Relaxed crystal structures

BiNpO (P4/nmm), relaxed in r2SCAN:
{"group": "P4/nmm", "origin": 2, "cell": {"a": 4.244, "c": 7.678}, "sites": [["Np", "2c", 0.25, 0.25, 0.1411], ["O", "2a", 0.75, 0.25, 0], ["Bi", "2c", 0.25, 0.25, 0.5711]]}

BiThO (P4/nmm), no spin, relaxed in r2SCAN:
{"group": "P4/nmm", "origin": 2, "cell": {"a": 4.101, "c": 8.057}, "sites": [["Th", "2c", 0.25, 0.25, 0.1597], ["O", "2a", 0.75, 0.25, 0], ["Bi", "2c", 0.25, 0.25, 0.6183]]}

NpSbO (P4/nmm), relaxed in r2SCAN:
{"group": "P4/nmm", "origin": 2, "cell": {"a": 4.141, "c": 7.635}, "sites": [["Np", "2c", 0.25, 0.25, 0.1498], ["O", "2a", 0.75, 0.25, 0], ["Sb", "2c", 0.25, 0.25, 0.5664]]}

NpSbTe (P4/nmm), relaxed in r2SCAN:
{"group": "P4/nmm", "origin": 2, "cell": {"a": 4.343, "c": 9.394}, "sites": [["Np", "2c", 0.25, 0.25, 0.2745], ["Sb", "2a", 0.75, 0.25, 0], ["Te", "2c", 0.25, 0.25, 0.6281]]}
